Relaxed structures from a DFT study of randomly placed interstitial N atoms in MoSi2 (I4/mmm); 12.2 per 100 lattice sites

They can include metastable forms, forms that only their symmetry keeps from distorting, and reference structures, such as a clean host or a free molecule. Many lattices were held, and may come from another functional. Learned potentials proposed many of the starting structures, and made any amorphous part.

A periodic cell (63 Mo, 23 N and 126 Si atoms), relaxed in PBEsol with the lattice free:
212
Lattice="-11.1987 4.9448 4.1225 6.41 9.8536 8.3227 1.5598 8.1159 -12.3325" pbc="T T T"
Si 0.044 9.555 -10.881
Si 1.692 8.082 -9.594
Si 1.755 11.316 -9.443
Mo -3.191 10.001 -8.676
Mo -0.032 6.642 -8.538
Mo 0.087 9.7 -8.307
Mo 3.258 13.016 -8.166
Mo 0.243 13.049 -8.115
Mo -6.147 13.111 -8.016
Si -1.567 11.411 -7.395
N -3.214 8.822 -7.002
Si -7.979 11.616 -7.017
Si -1.467 8.088 -6.874
Si 1.498 8.13 -6.907
Si -4.602 11.509 -6.948
N -0.082 5.543 -6.813
Si 1.562 11.307 -6.84
Si -7.972 14.659 -6.785
Si -4.845 14.804 -6.682
N -1.65 10.77 -5.737
Si -0.11 9.774 -5.622
Si -6.192 9.917 -5.642
N 1.657 15.393 -5.639
Si 3.141 9.752 -5.497
Si 0.231 13.057 -5.459
Si -3.302 6.424 -5.403
Si -3.061 9.714 -5.4
Si -6.365 13.029 -5.421
Si -3.28 13.183 -5.356
N -1.526 13.641 -5.355
Si 3.219 12.989 -5.338
Si -6.409 16.341 -5.336
Si -0.081 6.324 -5.186
N -7.888 9.906 -5.107
Si 0.152 16.271 -5.077
Si -3.333 16.49 -5.139
Mo 1.414 8.106 -4.329
Mo -1.629 7.915 -4.15
Mo -4.884 8.141 -4.173
Mo 1.552 11.354 -4.171
Mo -4.707 11.463 -4.189
Mo -1.742 4.793 -3.98
Mo 4.784 14.632 -3.991
Mo -7.949 14.673 -4.03
Mo -4.802 14.705 -4.025
Mo 1.448 18.02 -3.987
Mo 1.561 4.873 -3.898
Mo -1.631 11.847 -3.928
Mo -4.859 17.999 -3.877
Mo -7.993 11.519 -3.84
Mo 1.58 14.56 -3.706
Mo -1.581 14.861 -3.656
Si -2.988 9.83 -2.97
Si -0.241 9.841 -3.025
Si -3.264 6.559 -2.853
N 2.958 8.042 -2.905
Si 3.034 9.812 -2.856
Si -6.196 9.903 -2.893
Si 3.134 16.466 -2.76
Si -0.093 3.191 -2.692
Si 0.028 6.555 -2.669
Si 3.221 12.944 -2.728
Si -6.388 13.061 -2.696
Si -6.441 16.312 -2.658
Si 6.307 16.44 -2.748
Si 0.01 13.027 -2.585
Si -3.207 13.195 -2.602
N -1.717 16.775 -2.642
Si -3.418 16.185 -2.518
Si -9.584 9.825 -2.381
Si 0.138 16.273 -2.416
Si -4.814 8.095 -1.566
Si -4.911 4.946 -1.462
Si -1.652 8.129 -1.496
Si 1.6 11.483 -1.51
Si -1.481 4.886 -1.432
Si -1.698 11.388 -1.433
Si -4.741 11.603 -1.422
Si -1.521 18.037 -1.373
Si 4.772 18.037 -1.399
Si 1.758 7.957 -1.286
N 2.057 9.746 -1.286
N -5.257 9.853 -1.291
Si 4.69 11.404 -1.336
Si 4.728 14.79 -1.294
Si -4.907 18.05 -1.349
Si 1.536 18.093 -1.318
Si 1.588 4.813 -1.241
Si -8.035 8.242 -1.159
Si -8.057 11.438 -1.246
Si -4.879 14.634 -1.22
Si 1.37 14.573 -1.068
Si -1.461 14.524 -1.035
N -3.198 17.998 -0.757
N 3.067 14.811 -0.658
N -3.065 4.941 -0.611
Mo 0.011 9.617 -0.365
Mo -3.527 3.07 -0.298
Mo -6.434 6.606 -0.071
Mo -3.316 6.82 -0.127
Mo -3.255 9.828 -0.087
Mo -0.012 12.556 -0.107
Mo 0.098 3.191 0.007
Mo 0.014 6.409 0.031
Mo -6.41 13.013 -0.034
Mo -0.011 19.729 0.033
Mo -3.267 12.981 0.119
Mo -6.461 16.243 0.066
Mo 0.082 16.553 0.114
Mo 3.224 16.714 0.123
Mo 3.138 12.901 0.22
Mo -3.244 16.022 0.156
Mo -3.219 19.9 0.211
Mo -6.564 9.831 0.272
Mo 3.415 9.795 0.311
Mo 6.331 13.403 0.499
N -1.957 3.122 1.095
Si -7.955 4.941 1.2
Si -5.013 4.945 1.174
Si -1.548 8.186 1.164
Si -1.774 17.978 1.159
Si -4.877 8.194 1.264
N -0.107 10.789 1.312
Si -4.703 17.838 1.274
Si 1.714 4.873 1.405
Si 1.688 8.124 1.356
Si -8.019 8.156 1.428
Si -4.856 11.39 1.438
Si -4.898 14.582 1.43
Si -1.859 11.406 1.504
Si -1.654 14.593 1.531
Si -1.173 4.772 1.558
Si -7.953 11.263 1.623
Si 1.709 11.383 1.55
Si 4.757 11.56 1.594
N -0.12 13.676 1.618
Si 4.573 14.71 1.646
Si 1.328 14.773 1.575
Si 1.464 17.993 1.577
Si -3.429 3.436 2.211
Si -3.203 6.729 2.405
Si -6.499 3.349 2.603
N -2.63 5.035 2.569
Si 0.099 6.633 2.634
Si -3.145 16.167 2.642
Si -9.616 6.617 2.72
Si -6.493 6.558 2.657
Si -3.176 9.682 2.656
Si 3.26 6.547 2.817
Si -6.454 9.687 2.803
N -1.82 17.334 2.817
Si -3.217 19.84 2.783
Si -0.046 9.896 2.917
Si 3.239 9.864 2.877
Si 3.051 13.127 2.903
Si -0.181 16.443 2.921
Si -3.333 13.042 2.974
N -4.787 17.103 2.996
Si -6.109 13.085 3.145
Si 6.331 13.09 3.07
N -9.486 4.942 3.267
Si -0.126 13.077 3.253
Mo -1.538 8.14 3.747
Mo -4.852 4.928 3.786
Mo -4.784 8.075 3.798
Mo 1.634 8.261 4.021
Mo -4.773 11.03 3.959
Mo -7.977 8.142 4.215
Mo 4.726 8.224 4.245
Mo -7.944 11.433 4.211
Mo -1.713 11.439 4.235
Mo 1.534 11.448 4.168
Mo 4.746 11.466 4.24
Mo -4.763 15.212 4.238
Mo 1.504 14.804 4.31
Mo -1.745 14.7 4.369
Mo -1.636 18.301 4.665
Si 0.119 6.612 5.112
N -4.68 6.487 5.168
Si -2.943 6.46 5.35
Si 3.13 6.625 5.541
Si -6.306 9.675 5.489
Si 3.133 9.836 5.517
Si -0.058 9.875 5.458
Si 3.059 13.005 5.483
Si -3.26 9.729 5.599
N -4.834 12.279 5.606
Si -0.134 13.116 5.635
Si -0.125 16.47 5.568
Si -6.388 13.188 5.739
Si -3.301 13.232 5.684
Si -3.198 16.556 5.716
N -2.363 8.1 5.772
Si 1.43 11.374 6.819
Si 1.615 8.224 6.873
Si 4.738 8.228 6.947
Si -1.731 11.514 6.891
Si 4.704 11.475 6.909
Si -1.672 14.831 6.985
Si -4.815 14.889 7.041
Si -4.907 11.53 7.202
Mo 3.083 9.824 8.187
Mo -3.276 10.087 8.216
Mo -0.082 13.13 8.176
Mo 6.202 9.914 8.28
Mo -3.232 13.253 8.374
Mo -3.228 16.446 8.43
Si 1.524 11.473 9.486
Si -1.616 11.574 9.58
Si -4.948 14.801 9.637
Si -4.831 11.688 9.666
Si -3.173 13.129 10.951

A periodic cell (63 Mo, 23 N and 126 Si atoms), relaxed in PBEsol with the lattice free:
212
Lattice="-4.7613 -4.9279 12.147 -9.6489 9.9501 -0.0136 -6.4367 -9.9429 -8.169" pbc="T T T"
Mo -9.741 -6.496 -8.116
Si -8.231 -8.152 -7.016
Si -14.428 -1.68 -6.973
Si -11.315 -4.835 -6.854
N -6.384 -7.645 -6.103
Si -16.077 -0.135 -5.69
Si -12.949 0.023 -5.551
Si -9.512 -6.53 -5.53
Si -6.423 -6.018 -5.472
Si -9.751 -3.283 -5.474
Si -12.881 -3.329 -5.412
N -16.228 -1.819 -5.109
N -11.14 -6.441 -4.895
Mo -7.811 -8.236 -4.606
Mo -11.448 -1.61 -4.335
Mo -11.375 1.697 -4.218
Mo -14.529 1.787 -4.205
Mo -4.799 -4.866 -4.126
Mo -8.006 -4.829 -4.131
Mo -8.377 -1.615 -4.096
Mo -14.336 -4.95 -4.013
Mo -14.476 -1.689 -3.996
Mo -11.216 -4.679 -3.856
Mo -8.114 -11.276 -3.846
Si -15.988 0.224 -2.973
Si -13.036 0.104 -2.94
Si -9.641 3.311 -2.874
Si -12.95 3.353 -2.895
Si -9.693 -9.709 -2.807
Si -6.538 -6.591 -2.843
Si -3.153 -3.424 -2.817
Si -6.253 -3.272 -2.775
Si -6.364 -0.174 -2.809
Si -9.88 0.086 -2.828
Si -12.754 -6.579 -2.687
Si -15.907 -3.537 -2.703
Si -9.494 -3.376 -2.713
Si -12.884 -3.232 -2.713
N -10.183 -1.724 -2.673
N -8.113 -7.653 -2.628
Si -9.569 -6.511 -2.637
Si -4.775 1.773 -1.556
Si -11.376 1.857 -1.597
Si -7.96 -10.963 -1.471
Si -14.442 -1.609 -1.46
Si -14.511 1.766 -1.484
Si -11.25 4.882 -1.513
Si -8.049 4.928 -1.513
Si -11.151 -8.14 -1.373
Si -14.331 -5.056 -1.383
Si -7.902 -5.03 -1.368
Si -4.836 -5.018 -1.427
Si -4.667 -1.641 -1.392
Si -7.869 -1.512 -1.35
Si -8.082 1.577 -1.43
Si -11.239 -4.87 -1.272
N -8.481 -3.276 -1.171
N -10.849 0.158 -1.224
Si -11.097 -1.642 -1.084
Si -8.008 -8.125 -0.989
N -9.415 -11.632 -0.754
N -16.125 -1.682 -0.817
N -6.397 1.627 -0.82
N -2.974 -1.715 -0.721
Mo -9.706 3.292 -0.322
Mo -12.711 -9.903 -0.152
Mo -3.212 0.341 -0.175
Mo -12.881 3.247 -0.186
Mo -16.057 -3.654 -0.074
Mo -6.333 -3.372 -0.053
Mo -12.853 -3.216 -0.082
Mo -12.937 0.095 -0.146
Mo -9.744 6.543 -0.136
Mo -12.809 -6.636 -0.029
Mo -6.38 -6.52 0.015
Mo -6.52 6.646 -0.033
Mo -9.597 -9.641 0.081
Mo -9.607 -6.466 0.062
Mo -3.15 -3.66 0.055
Mo -6.244 -0.308 0.088
Mo -16.034 0.297 0.056
Mo -9.269 0.018 0.188
Mo -9.763 -3.241 0.412
Mo -6.677 3.333 0.37
Si -1.793 -1.134 1.008
N -17.604 -2.781 1.12
Si -17.634 -5.309 1.19
Si -14.466 -5.071 1.226
Si -14.315 -1.524 1.181
Si -14.37 1.769 1.227
Si -11.253 4.581 1.192
Si -11.199 -11.339 1.289
Si -14.399 -8.339 1.29
Si -11.235 -8.173 1.336
Si -11.277 -5.059 1.322
Si -4.768 -5.047 1.309
Si -11.084 1.65 1.256
Si -4.828 1.588 1.283
N -8.516 3.667 1.339
N -11.371 7.142 1.321
Si -8.02 -8.13 1.439
Si -7.984 -4.946 1.413
Si -4.775 -1.893 1.388
Si -11.16 -1.374 1.398
Si -7.895 -1.693 1.498
Si -17.563 -1.087 1.5
Si -7.646 1.367 1.535
Si -8.116 5.384 1.456
Si -16.271 -3.427 2.407
Si -19.079 -3.338 2.446
Si -13.19 -3.286 2.51
Si -10.027 6.491 2.462
Si -16.015 -6.682 2.597
Si -3.09 -3.55 2.623
Si -15.87 0.245 2.618
Si -12.832 0.156 2.578
Si -12.811 -9.825 2.707
Si -9.655 -9.834 2.721
Si -12.889 -6.606 2.661
Si -9.617 -6.568 2.738
Si -6.336 -6.605 2.696
Si -6.328 -3.4 2.734
Si -9.458 0.049 2.747
Si -3.124 0.059 2.695
Si -12.798 3.232 2.655
Si -9.865 -3.406 2.815
N -16.268 -1.64 2.834
Si -6.161 -0.116 2.765
Si -6.398 3.349 2.834
Si -9.374 3.236 2.853
N -11.088 -13.074 3.188
N -11.612 -3.305 3.244
Mo -11.12 4.763 3.842
Mo -17.674 -4.965 3.853
Mo -14.526 -4.908 3.914
Mo -11.164 1.728 3.939
Mo -11.233 -8.179 4.019
Mo -7.935 -8.241 4.015
Mo -14.461 -8.15 4.006
Mo -4.695 -5.072 3.995
Mo -4.487 -1.793 4.017
Mo -14.47 -1.574 4.014
Mo -11.413 -1.338 3.985
Mo -4.704 1.57 4.025
Mo -14.419 1.699 3.974
Mo -7.887 -5.009 4.058
Mo -7.585 -1.64 4.108
Mo -7.837 1.627 4.11
Mo -11.235 -11.228 4.161
Mo -11.325 -5.179 4.162
N -9.577 -2.365 4.23
Mo -17.836 -1.565 4.168
N -11.132 6.668 4.936
Si -16.122 -6.574 5.244
Si -19.257 -3.357 5.229
Si -12.846 -3.252 5.24
Si -9.577 0.05 5.236
Si -12.931 -9.724 5.295
Si -9.551 -9.724 5.344
Si -13.07 -6.57 5.297
Si -9.493 -6.607 5.29
Si -6.33 -6.635 5.319
Si -6.133 -3.36 5.284
Si -16.108 -3.299 5.264
Si -16.055 0.067 5.343
Si -12.897 0.1 5.307
Si -12.763 3.261 5.302
Si -9.738 -3.683 5.389
Si -3.166 -3.547 5.406
Si -6.182 0.035 5.388
Si -9.484 3.249 5.384
Si -11.247 -1.585 6.51
Si -11.278 -8.181 6.627
Si -14.552 -4.878 6.619
Si -7.841 -1.559 6.622
Si -11.174 1.595 6.607
Si -7.954 -8.221 6.716
Si -4.755 -5.069 6.708
Si -7.912 -4.96 6.651
Si -11.446 -4.916 6.656
Si -14.454 -1.655 6.665
Si -4.636 -1.658 6.718
Si -17.682 -1.562 6.681
Si -7.915 1.613 6.748
Si -14.446 1.665 6.664
Si -11.14 4.691 6.772
N -7.868 -3.237 7.218
N -11.194 -6.555 7.29
Mo -9.621 -0.074 7.707
Mo -12.871 0.033 7.909
Mo -6.329 -6.615 8.008
Mo -9.794 -3.385 8.028
Mo -16.036 0.022 7.969
Mo -12.825 3.17 7.985
Mo -12.957 -3.4 8.081
Mo -9.556 3.148 8.051
Mo -12.627 6.286 8.073
Mo -9.321 -6.574 8.222
Mo -6.015 -3.242 8.167
Si -11.284 -1.696 8.947
Si -4.655 -5.065 9.294
Si -7.964 -4.737 9.324
Si -14.423 1.592 9.282
Si -11.255 1.634 9.26
Si -7.958 -1.386 9.435
N -8.984 0.12 9.662
N -11.273 -0.966 10.51
Si -6.174 -6.59 10.575
Si -6.294 -3.253 10.643
Si -12.836 3.219 10.723
Si -9.885 -0.032 11.096
Mo -14.31 4.815 12.046

A periodic cell (63 Mo, 23 N and 126 Si atoms), relaxed in PBEsol with the lattice free:
212
Lattice="-4.7432 -4.9361 12.1551 -9.6509 9.9559 -0.0332 -6.4312 -9.9259 -8.1682" pbc="T T T"
Mo -9.756 -6.452 -8.15
Si -8.339 -8.104 -7.007
Si -14.421 -1.653 -6.977
Si -11.317 -4.805 -6.863
N -6.688 -7.619 -6.479
Si -16.042 -0.062 -5.694
Si -9.513 -6.462 -5.53
Si -9.737 -3.266 -5.483
Si -12.958 0.036 -5.539
Si -6.368 -6.216 -5.42
Si -12.884 -3.307 -5.411
N -16.21 -1.76 -5.134
N -11.14 -6.438 -4.903
Mo -7.815 -8.209 -4.624
Mo -11.434 -1.602 -4.333
Mo -7.983 -4.846 -4.163
Mo -11.359 1.703 -4.212
Mo -4.8 -4.864 -4.135
Mo -8.358 -1.608 -4.104
Mo -14.471 1.739 -4.139
Mo -14.333 -4.939 -4.017
Mo -14.471 -1.668 -3.99
Mo -11.214 -4.667 -3.873
Mo -8.102 -11.274 -3.848
Si -16.001 0.244 -2.981
Si -13.011 0.096 -2.913
Si -9.642 3.314 -2.879
Si -12.942 3.363 -2.89
Si -9.674 -9.697 -2.824
Si -6.49 -6.608 -2.84
Si -3.161 -3.429 -2.804
Si -6.242 -3.263 -2.783
Si -6.352 -0.171 -2.805
Si -9.855 0.089 -2.823
Si -12.744 -6.567 -2.693
Si -9.535 -6.515 -2.662
Si -15.903 -3.529 -2.703
Si -9.475 -3.383 -2.74
Si -12.877 -3.223 -2.715
N -10.158 -1.724 -2.682
N -8.065 -7.653 -2.632
Si -11.37 1.853 -1.593
Si -7.938 -10.953 -1.471
Si -14.439 -1.601 -1.459
Si -14.496 1.775 -1.485
Si -11.243 4.888 -1.522
Si -8.052 4.936 -1.522
Si -11.133 -8.128 -1.387
Si -14.334 -5.043 -1.382
Si -7.88 -5.03 -1.386
Si -4.828 -5.022 -1.418
Si -4.624 -1.634 -1.375
Si -7.852 -1.52 -1.357
Si -8.07 1.584 -1.44
Si -11.229 -4.867 -1.289
N -8.476 -3.283 -1.188
N -10.844 0.15 -1.224
Si -11.09 -1.65 -1.107
Si -7.984 -8.113 -0.993
N -9.395 -11.626 -0.767
N -16.123 -1.682 -0.808
N -6.386 1.628 -0.828
N -2.906 -1.686 -0.693
Mo -9.7 3.293 -0.329
Mo -12.703 -9.873 -0.162
Mo -3.215 0.367 -0.181
Mo -12.871 3.259 -0.181
Mo -6.325 -3.366 -0.052
Mo -12.842 -3.204 -0.083
Mo -12.926 0.098 -0.137
Mo -9.734 6.54 -0.14
Mo -12.795 -6.618 -0.035
Mo -9.591 -6.453 0.047
Mo -6.369 -6.51 0.031
Mo -16.048 -3.643 -0.048
Mo -16.025 0.31 0.044
Mo -6.524 6.653 -0.035
Mo -9.578 -9.627 0.067
Mo -3.138 -3.647 0.057
Mo -6.235 -0.308 0.084
Mo -9.257 0.018 0.176
Mo -9.746 -3.226 0.405
Mo -6.672 3.334 0.363
Si -1.77 -1.146 0.927
N -17.691 -2.764 1.13
Si -17.606 -5.306 1.176
Si -14.438 -5.057 1.227
Si -14.328 -1.526 1.176
Si -11.093 1.651 1.24
Si -14.367 1.782 1.218
Si -11.241 4.594 1.185
Si -11.234 -11.258 1.319
Si -14.389 -8.309 1.283
Si -11.209 -8.147 1.325
Si -11.253 -5.029 1.314
Si -4.753 -5.04 1.315
Si -4.847 1.585 1.28
N -8.511 3.664 1.33
N -11.355 7.151 1.311
Si -8.012 -8.109 1.439
Si -7.968 -4.931 1.399
Si -4.764 -1.886 1.387
Si -11.171 -1.366 1.38
Si -8.113 5.381 1.448
Si -7.892 -1.684 1.496
Si -17.55 -1.069 1.476
Si -7.636 1.361 1.531
Si -18.977 -3.381 2.43
Si -16.207 -3.435 2.434
Si -13.156 -3.261 2.523
Si -10.015 6.516 2.459
Si -15.997 -6.664 2.599
Si -3.076 -3.544 2.631
Si -12.841 0.169 2.574
Si -15.873 0.27 2.608
Si -12.794 3.239 2.641
Si -12.817 -9.752 2.7
Si -9.608 -9.815 2.714
Si -12.864 -6.579 2.661
Si -6.335 -6.595 2.7
Si -9.604 -6.538 2.731
Si -6.311 -3.399 2.733
Si -9.479 0.068 2.722
Si -3.092 0.054 2.673
Si -9.804 -3.374 2.827
N -16.285 -1.628 2.805
Si -6.153 -0.123 2.767
Si -9.374 3.236 2.842
Si -6.403 3.345 2.825
N -10.968 -13.055 3.141
N -11.564 -3.303 3.225
Mo -11.116 4.77 3.828
Mo -17.646 -4.962 3.853
Mo -14.503 -4.896 3.917
Mo -11.161 1.731 3.929
Mo -7.929 -8.228 4.019
Mo -14.441 -8.129 4.009
Mo -11.206 -8.145 4.016
Mo -4.692 -5.075 3.997
Mo -4.47 -1.796 4.02
Mo -14.505 -1.575 4.006
Mo -11.432 -1.335 3.975
Mo -4.702 1.56 4.021
Mo -14.419 1.708 3.969
Mo -11.25 -11.154 4.056
Mo -7.884 -4.988 4.053
Mo -7.573 -1.655 4.101
Mo -7.838 1.62 4.101
Mo -11.303 -5.156 4.168
Mo -17.789 -1.55 4.19
N -9.58 -2.308 4.251
N -11.128 6.666 4.926
Si -9.577 0.042 5.214
Si -12.879 -9.7 5.302
Si -9.568 -9.735 5.349
Si -16.098 -6.566 5.257
Si -13.034 -6.561 5.301
Si -9.482 -6.593 5.295
Si -6.319 -6.628 5.327
Si -6.114 -3.352 5.291
Si -19.32 -3.308 5.289
Si -16.113 -3.31 5.278
Si -12.85 -3.255 5.264
Si -16.064 0.09 5.343
Si -12.911 0.104 5.294
Si -12.759 3.263 5.29
Si -9.713 -3.655 5.388
Si -3.16 -3.562 5.409
Si -6.176 0.031 5.38
Si -9.482 3.241 5.375
Si -11.278 -1.585 6.508
Si -11.235 -8.205 6.634
Si -14.534 -4.876 6.628
Si -7.808 -1.568 6.629
Si -11.169 1.584 6.593
Si -7.948 -8.219 6.726
Si -4.755 -5.072 6.715
Si -7.893 -4.971 6.656
Si -11.402 -4.919 6.661
Si -14.453 -1.655 6.67
Si -4.622 -1.655 6.725
Si -17.675 -1.58 6.695
Si -7.907 1.61 6.738
Si -14.441 1.667 6.654
Si -11.131 4.687 6.753
N -7.847 -3.248 7.22
N -11.156 -6.566 7.287
Mo -9.606 -0.097 7.687
Mo -12.861 0.033 7.902
Mo -6.314 -6.62 8.015
Mo -9.775 -3.382 8.033
Mo -16.021 0.026 7.969
Mo -9.547 3.14 8.04
Mo -12.814 3.162 7.971
Mo -12.614 6.267 8.009
Mo -12.93 -3.394 8.073
Mo -9.292 -6.572 8.243
Mo -5.992 -3.231 8.176
Si -11.264 -1.693 8.945
Si -11.246 1.634 9.248
Si -4.62 -5.052 9.297
Si -7.941 -4.711 9.339
Si -14.408 1.587 9.272
Si -7.948 -1.373 9.438
N -8.992 0.136 9.64
N -11.261 -0.965 10.51
Si -6.108 -6.596 10.565
Si -9.508 -3.129 10.595
Si -6.214 -3.224 10.673
Si -12.812 3.205 10.707
Si -9.881 -0.014 11.087
Mo -14.248 4.805 12.004
